Relaxed point defects in Y2Si2O7 (C2/m)

Each is one defect in a periodic cell, named by the atoms that it adds and removes. Nearby atoms may have rearranged, and its site needn't be the most stable one. Unless it was free, the lattice is the bulk crystal's, which may come from another functional.

One interstitial Zn atom (O42Si12Y12Zn, charge +2), loosely relaxed in r2SCAN:
67
Lattice="1.9284 0 -9.2661 0.9642 -8.9924 -4.633 -10.3257 -4.4962 0.007" pbc="T T T"
O -5.937 -12.111 -12.889
O -2.657 -10.345 -12.754
O 0.027 -8.898 -12.544
Si -2.976 -8.919 -12.007
O -7.872 -13.263 -11.626
O -4.546 -8.876 -11.63
Si -6.109 -8.976 -11.17
Si 0.906 -8.892 -11.179
O -2.133 -8.898 -10.619
O 1.364 -4.503 -10.616
O -6.359 -10.315 -10.265
O -6.401 -7.637 -10.282
O -2.893 -5.86 -10.25
O 0.507 -7.645 -10.217
Y -8.38 -7.244 -9.264
Y -5.012 -11.761 -9.222
Y -1.518 -7.29 -9.188
Y -4.957 -6.269 -9.238
Y 1.907 -6.215 -9.241
Y -1.577 -1.751 -8.864
O -7.088 -12.205 -8.208
O -3.565 -7.764 -8.174
O -7.006 -5.803 -8.223
O -0.214 -5.796 -8.18
O -0.004 -3.126 -8.199
O -3.346 -10.48 -8.143
O -0.933 -9.168 -8.027
O -4.361 -4.488 -7.997
O -7.842 -8.978 -7.947
Si -7.252 -4.436 -7.363
Si -3.832 -9.11 -7.302
Si -0.414 -4.434 -7.315
O -5.428 -9.261 -6.998
O -1.998 -4.094 -6.924
Si -7.009 -9.053 -6.559
Si -0.148 -9.108 -6.604
Si -3.595 -4.425 -6.575
O -6.455 -4.471 -5.953
O -3.039 -9.154 -5.887
O 0.379 -4.51 -5.909
O -0.31 -1.333 -5.786
O -7.388 -10.373 -5.681
O -0.431 -7.764 -5.732
O -7.247 -7.702 -5.673
O -3.797 -5.799 -5.726
O -4.008 -3.125 -5.679
Y -2.385 -1.755 -5.091
Y -5.93 -11.742 -4.691
Y -2.478 -7.284 -4.716
Y -5.898 -6.215 -4.67
Y -9.298 -7.279 -4.632
Y 0.954 -6.289 -4.639
O -4.512 -7.659 -3.69
O -7.905 -5.88 -3.621
O -1.107 -5.864 -3.649
O -1.221 -3.115 -3.608
O -8.902 -9.012 -3.286
O -5.363 -4.509 -3.278
Si -1.346 -4.538 -2.762
Si -8.265 -4.578 -2.703
O -2.956 -4.414 -2.32
Zn -2.934 -2.333 -2.348
O -9.836 -4.769 -2.223
Si -4.561 -4.541 -1.877
O -7.392 -4.533 -1.33
O -1.608 -1.485 -1.129
O -4.701 -3.118 -1.041

One interstitial Zn atom (O42Si12Y12Zn), loosely relaxed in r2SCAN:
67
Lattice="1.9284 0 -9.2661 0.9642 -8.9924 -4.633 -10.3257 -4.4962 0.007" pbc="T T T"
O -5.899 -12.129 -12.933
O -2.538 -10.373 -12.861
O 0.022 -8.979 -12.535
Si -2.895 -9.026 -11.994
O -7.867 -13.279 -11.688
O -4.469 -9.099 -11.582
Si -6.049 -9.077 -11.173
Si 0.926 -8.927 -11.183
O -2.079 -9.034 -10.588
O 1.353 -4.519 -10.6
O -6.416 -10.418 -10.324
O -6.338 -7.72 -10.305
O 0.549 -7.645 -10.253
O -2.984 -5.992 -10.295
Y -5.011 -11.808 -9.261
Y -8.368 -7.258 -9.313
Y -4.963 -6.262 -9.269
Y -8.399 -10.706 -9.217
Y -1.511 -7.332 -9.235
Y -1.448 -1.77 -9.105
O -7.012 -5.807 -8.298
O -7.074 -12.229 -8.246
O -3.544 -7.655 -8.185
O -0.188 -5.812 -8.205
O 0.009 -3.154 -8.21
O -0.889 -9.113 -8.022
O -4.337 -4.522 -7.988
O -4.657 -10.121 -7.864
O -7.718 -8.951 -7.941
Si -7.252 -4.458 -7.417
Si -0.393 -4.459 -7.316
Si -4.142 -8.765 -7.163
O -1.965 -4.177 -6.893
Si -0.134 -9.07 -6.586
Si -3.569 -4.436 -6.566
Si -7.076 -8.782 -6.469
O -5.523 -8.134 -6.522
O -6.459 -4.54 -6.009
O -3.109 -9.061 -5.932
O 0.427 -4.536 -5.929
O -0.429 -7.69 -5.755
O -7.644 -7.505 -5.651
O -3.754 -5.786 -5.675
O -4 -3.093 -5.742
O -0.239 -1.313 -5.699
O -7.167 -10.186 -5.645
Y -2.293 -1.887 -4.94
Y -5.912 -6.323 -4.77
Y -5.852 -11.759 -4.69
Y -9.311 -10.77 -4.666
Y -2.453 -7.266 -4.609
Y -9.394 -7.263 -4.46
O -1.115 -3.332 -3.662
O -4.525 -7.693 -3.616
O -0.942 -5.977 -3.607
O -7.867 -5.91 -3.552
O -8.794 -9.065 -3.303
O -5.358 -4.599 -3.327
Si -1.372 -4.655 -2.743
Si -8.241 -4.575 -2.709
Zn -3.797 -2.184 -2.703
O -2.938 -4.973 -2.349
O -9.82 -4.707 -2.278
Si -4.51 -4.716 -1.948
O -7.404 -4.493 -1.324
O -4.682 -3.321 -1.04
O -1.441 -1.348 -0.984

One interstitial Zn atom (O42Si12Y12Zn, charge -2), loosely relaxed in r2SCAN:
67
Lattice="1.9284 0 -9.2661 0.9642 -8.9924 -4.633 -10.3257 -4.4962 0.007" pbc="T T T"
O -2.623 -10.448 -12.867
O -5.988 -12.098 -12.839
O -0.05 -9.207 -12.583
Si -2.934 -9.135 -11.954
O 2.317 -8.761 -11.683
O -4.483 -9.205 -11.457
Si -6.081 -9.093 -11.165
Si 0.713 -8.823 -11.156
O 0.037 -7.246 -11.135
O -2.078 -9.105 -10.566
O 1.414 -4.526 -10.605
O -6.43 -10.425 -10.29
O -6.353 -7.753 -10.261
O -2.876 -5.847 -10.315
Y -1.449 -7.282 -9.357
Y -8.393 -7.281 -9.266
Y -4.96 -6.281 -9.29
Y 1.913 -6.335 -9.313
Y -1.529 -1.755 -9.318
Y -4.985 -11.788 -9.233
Zn 1.064 -9.025 -8.807
O -3.465 -7.668 -8.282
O -0.1 -3.202 -8.328
O -3.542 -10.336 -8.201
O -0.119 -5.861 -8.245
O -7.069 -5.802 -8.231
O -6.866 -12.173 -8.121
O -7.858 -9.065 -7.971
O -4.396 -4.572 -7.923
O -0.817 -8.981 -7.846
Si -0.394 -4.495 -7.379
Si -7.371 -4.439 -7.362
Si -3.833 -8.958 -7.349
O -5.444 -8.849 -7.066
O -1.976 -4.447 -6.977
Si -7.008 -8.971 -6.592
Si -3.544 -4.545 -6.535
O -8.918 -12.75 -6.334
Si -0.147 -8.813 -6.331
O 0.458 -4.458 -6.003
O -3.097 -8.991 -5.917
O -6.564 -4.508 -5.95
O -7.218 -10.276 -5.651
O -7.346 -7.618 -5.748
O -0.487 -1.396 -5.728
O -3.808 -5.872 -5.629
O -3.871 -3.205 -5.645
O -0.783 -7.553 -5.535
Y 0.971 -6.302 -4.805
Y -5.965 -11.84 -4.692
Y -5.884 -6.283 -4.687
Y -2.495 -1.809 -4.603
Y -9.272 -7.216 -4.526
Y -2.514 -7.232 -4.255
O -1.011 -5.644 -3.779
O -4.645 -7.771 -3.549
O -7.618 -6.013 -3.452
O -1.025 -3.056 -3.519
O -5.254 -4.534 -3.371
O -8.766 -9.047 -3.327
Si -8.388 -4.615 -2.756
Si -1.325 -4.456 -2.738
O -2.914 -4.426 -2.318
Si -4.51 -4.514 -1.944
O -7.509 -4.628 -1.313
O -4.887 -3.194 -1.07
O -1.331 -1.254 -0.95

One interstitial Zn atom (O42Si12Y12Zn, charge -4), loosely relaxed in r2SCAN:
67
Lattice="1.9284 0 -9.2661 0.9642 -8.9924 -4.633 -10.3257 -4.4962 0.007" pbc="T T T"
O -5.995 -12.196 -12.929
O -2.538 -10.381 -12.848
O 0.026 -8.946 -12.533
Si -2.875 -9.047 -11.98
O -4.468 -9.076 -11.606
Si -6.029 -9.06 -11.162
Si 0.836 -9.01 -11.142
O -2.037 -8.972 -10.597
O 1.277 -4.465 -10.556
O -6.428 -10.429 -10.369
O -3.047 -5.98 -10.404
O -6.34 -7.738 -10.253
O 0.569 -7.655 -10.272
O -2.49 -3.647 -9.79
Y -8.381 -10.749 -9.273
Y -8.395 -7.258 -9.252
Y -1.557 -7.185 -9.32
Y -4.96 -11.887 -9.169
Y -4.881 -6.323 -9.212
O -3.961 -9.863 -8.741
O -7.063 -12.251 -8.304
O -7.002 -5.868 -8.263
O -0.104 -5.774 -8.282
O -0.018 -3.081 -8.167
O -3.394 -7.535 -8.124
O -7.721 -9.044 -7.972
O -0.909 -8.905 -7.922
O -4.412 -4.538 -7.932
Si -7.286 -4.515 -7.395
Si -0.417 -4.452 -7.377
Si -3.829 -8.951 -7.215
O -8.863 -13.419 -6.913
O -8.87 -4.532 -6.949
O -1.978 -4.436 -6.932
O -5.422 -8.37 -6.78
Si -3.569 -4.464 -6.553
Si -6.967 -8.901 -6.541
Si -0.118 -8.896 -6.512
O -6.478 -4.566 -6.003
O 0.405 -4.546 -5.978
O -2.909 -8.571 -5.85
O -7.167 -10.256 -5.656
O -7.572 -7.631 -5.708
O -3.902 -3.129 -5.686
O -0.364 -7.562 -5.621
O -3.827 -5.779 -5.636
O -0.476 -1.323 -5.607
Y -5.653 -11.822 -4.851
Y -5.894 -6.4 -4.84
Y -9.218 -10.726 -4.653
Y 0.827 -2.79 -4.622
Y -2.472 -7.098 -4.426
Y -2.716 -1.695 -4.412
O -4.55 -7.732 -3.632
O -8.084 -5.925 -3.627
O -1.207 -3.255 -3.603
O -0.796 -5.879 -3.548
O -5.476 -4.946 -3.407
O -8.778 -8.969 -3.296
Si -8.268 -4.579 -2.741
Si -1.408 -4.611 -2.721
O -2.953 -5.139 -2.48
Zn -4.668 -2.261 -2.312
Si -4.547 -4.565 -2.048
O -7.449 -4.605 -1.346
O -1.291 -1.243 -0.97
Y -3.408 -1.629 -0.107

One interstitial Zn atom (O42Si12Y12Zn, charge -3, atomic moments summing to 0.6 μB), loosely relaxed in r2SCAN:
67
Lattice="1.9284 0 -9.2661 0.9642 -8.9924 -4.633 -10.3257 -4.4962 0.007" pbc="T T T"
O -5.975 -12.176 -12.911
O -2.538 -10.389 -12.827
O 0.025 -8.957 -12.542
Si -2.87 -9.035 -11.98
O -4.46 -9.062 -11.595
Si -6.028 -9.046 -11.163
Si 0.837 -9.007 -11.146
O -2.018 -8.976 -10.606
O 1.298 -4.484 -10.564
O -3.026 -6.052 -10.428
O -6.397 -10.406 -10.339
O -6.343 -7.719 -10.264
O 0.567 -7.665 -10.26
O -2.596 -3.69 -9.845
Y -8.378 -10.749 -9.264
Y -1.55 -7.209 -9.292
Y 1.926 -2.762 -9.265
Y -1.506 -1.658 -9.324
Y -4.936 -11.855 -9.211
Y -4.893 -6.294 -9.237
O -3.852 -9.819 -8.687
O -7.031 -12.226 -8.289
O -7.011 -5.848 -8.274
O -0.102 -5.791 -8.267
O -0.051 -3.103 -8.192
O -3.42 -7.461 -8.102
O -7.744 -9.025 -7.965
O -0.936 -8.955 -7.921
O -4.43 -4.533 -7.923
Si -7.285 -4.506 -7.389
Si -0.42 -4.465 -7.369
Si -3.871 -8.871 -7.238
O -8.867 -13.465 -6.939
O -8.869 -4.513 -6.949
O -1.988 -4.454 -6.936
O -5.444 -8.355 -6.801
Si -3.577 -4.476 -6.55
Si -6.987 -8.88 -6.537
Si -0.122 -8.933 -6.521
O -6.476 -4.551 -5.992
O 0.403 -4.53 -5.971
O -2.888 -8.642 -5.904
O -7.166 -10.246 -5.662
O -7.566 -7.613 -5.689
O -3.907 -3.12 -5.706
O -0.359 -7.591 -5.637
O -3.839 -5.773 -5.608
O -0.48 -1.334 -5.623
Y -5.709 -11.805 -4.78
Y -5.913 -6.371 -4.789
Y -9.225 -10.731 -4.669
Y 0.842 -2.781 -4.603
Y -2.461 -7.128 -4.474
Y -2.664 -1.714 -4.482
O -4.541 -7.737 -3.656
O -8.044 -5.91 -3.623
O -0.806 -5.896 -3.57
O -1.206 -3.265 -3.599
O -5.492 -4.868 -3.356
O -8.777 -8.981 -3.296
Si -8.257 -4.561 -2.744
Si -1.388 -4.63 -2.725
O -2.932 -5.155 -2.464
Zn -4.67 -2.26 -2.316
Si -4.506 -4.642 -2.024
O -7.438 -4.555 -1.346
O -1.332 -1.276 -0.981

One interstitial Zn atom (O42Si12Y12Zn, charge -1, atomic moments summing to 0.7 μB), loosely relaxed in r2SCAN:
67
Lattice="1.9284 0 -9.2661 0.9642 -8.9924 -4.633 -10.3257 -4.4962 0.007" pbc="T T T"
O -6.051 -12.209 -12.878
O -2.781 -10.354 -12.823
O 0.008 -9.054 -12.573
Si -2.99 -8.966 -11.983
O -4.543 -8.9 -11.522
Si 0.816 -8.996 -11.158
Si -6.131 -9.015 -11.145
O -2.107 -8.936 -10.629
O 1.412 -4.685 -10.567
O -3.147 -5.941 -10.357
O -6.386 -10.393 -10.331
O 0.515 -7.638 -10.321
O -6.455 -7.705 -10.247
Y -4.864 -11.712 -9.36
Y -1.54 -7.158 -9.365
Y 1.796 -2.785 -9.306
Y -5.06 -6.298 -9.233
Y -8.367 -10.832 -9.109
Y -1.7 -1.869 -9.049
O -3.689 -10.165 -8.365
O -0.127 -5.795 -8.255
O -6.624 -12 -8.177
O -3.516 -7.552 -8.153
O -7.049 -5.913 -8.173
O -0.902 -8.831 -8.037
O -0.119 -3.094 -8.046
O -7.883 -9.005 -7.891
O -4.455 -4.538 -7.933
O 1.542 -8.117 -7.427
Si -3.888 -8.922 -7.339
Si -7.324 -4.546 -7.343
Si -0.423 -4.51 -7.307
O -2.029 -4.543 -7.002
O -5.474 -8.797 -6.919
O 1.432 -0.006 -6.918
Si 0.126 -8.71 -6.797
Si -3.596 -4.544 -6.557
Si -7.049 -8.944 -6.506
O -6.473 -4.509 -5.964
O -3.1 -9.079 -5.921
O 0.363 -4.545 -5.893
O -0.428 -7.642 -5.698
O -3.84 -3.18 -5.698
O -7.297 -10.296 -5.618
O -7.415 -7.631 -5.595
O -3.896 -5.86 -5.642
O -0.455 -1.324 -5.605
Y -5.986 -11.824 -4.663
Y -2.492 -7.34 -4.677
Y -2.519 -1.703 -4.653
Y -9.361 -10.757 -4.604
Y -5.952 -6.213 -4.633
Y 0.896 -2.777 -4.576
O -4.57 -7.687 -3.662
O -8.087 -5.68 -3.661
O -1.039 -6.026 -3.593
O -1.168 -3.398 -3.598
O -8.841 -9.004 -3.296
O -5.295 -4.5 -3.348
Si -8.218 -4.305 -2.796
Si -1.406 -4.744 -2.655
O -2.984 -5 -2.193
Zn -2.166 -2.236 -2.007
Si -4.575 -4.617 -1.907
O -0.34 -1.107 -1.531
O -7.636 -4.53 -1.311
O -4.903 -3.317 -0.969

One interstitial Zn atom (O42Si12Y12Zn, charge +1, atomic moments summing to 0.7 μB), loosely relaxed in r2SCAN:
67
Lattice="1.9284 0 -9.2661 0.9642 -8.9924 -4.633 -10.3257 -4.4962 0.007" pbc="T T T"
O -5.901 -12.126 -12.911
O -2.561 -10.385 -12.812
O 0.026 -8.947 -12.522
Si -2.917 -9.009 -11.987
O -7.87 -13.259 -11.657
O -4.492 -9.071 -11.6
Si -6.065 -9.059 -11.17
Si 0.921 -8.915 -11.165
O -2.098 -9.001 -10.585
O 1.34 -4.527 -10.61
O -6.428 -10.391 -10.301
O -6.337 -7.704 -10.296
O -2.967 -5.921 -10.28
O 0.525 -7.656 -10.218
Y -5.074 -11.83 -9.289
Y -8.373 -7.258 -9.337
Y -4.969 -6.24 -9.262
Y -1.526 -7.311 -9.226
Y 1.898 -6.209 -9.221
Y -1.463 -1.787 -8.935
O -7.03 -5.803 -8.304
O -7.119 -12.232 -8.23
O -0.226 -5.804 -8.178
O 0.043 -3.158 -8.181
O -4.247 -10.173 -8.064
O -3.517 -7.587 -8.146
O -0.973 -9.17 -8.009
O -7.756 -8.962 -7.953
O -4.317 -4.486 -7.983
Si -7.264 -4.462 -7.411
Si -0.395 -4.45 -7.289
Si -4.066 -8.793 -7.222
O -1.967 -4.08 -6.873
Si -0.167 -9.127 -6.59
O -5.507 -8.321 -6.628
Si -7.089 -8.83 -6.488
Si -3.57 -4.421 -6.547
O -3.085 -9.155 -5.954
O -6.453 -4.561 -6.015
O 0.425 -4.536 -5.906
O -0.42 -7.744 -5.755
O -7.206 -10.233 -5.668
O -3.745 -5.792 -5.687
O -4.015 -3.111 -5.67
O -0.27 -1.329 -5.728
O -7.579 -7.539 -5.645
Y -2.31 -1.866 -4.976
Y -5.881 -11.748 -4.68
Y -9.322 -10.784 -4.657
Y -5.906 -6.317 -4.747
Y -2.444 -7.284 -4.646
Y -9.373 -7.264 -4.47
O -1.133 -3.291 -3.662
O -4.517 -7.705 -3.643
O -0.971 -5.967 -3.632
O -7.853 -5.908 -3.561
O -8.824 -9.065 -3.294
O -5.367 -4.563 -3.332
Si -1.366 -4.637 -2.765
Si -8.27 -4.592 -2.706
Zn -3.637 -2.071 -2.524
O -2.945 -4.886 -2.398
O 0.469 -0.318 -2.3
Si -4.505 -4.672 -1.967
O -7.428 -4.483 -1.321
O -4.612 -3.223 -1.119
O -1.551 -1.425 -1.027
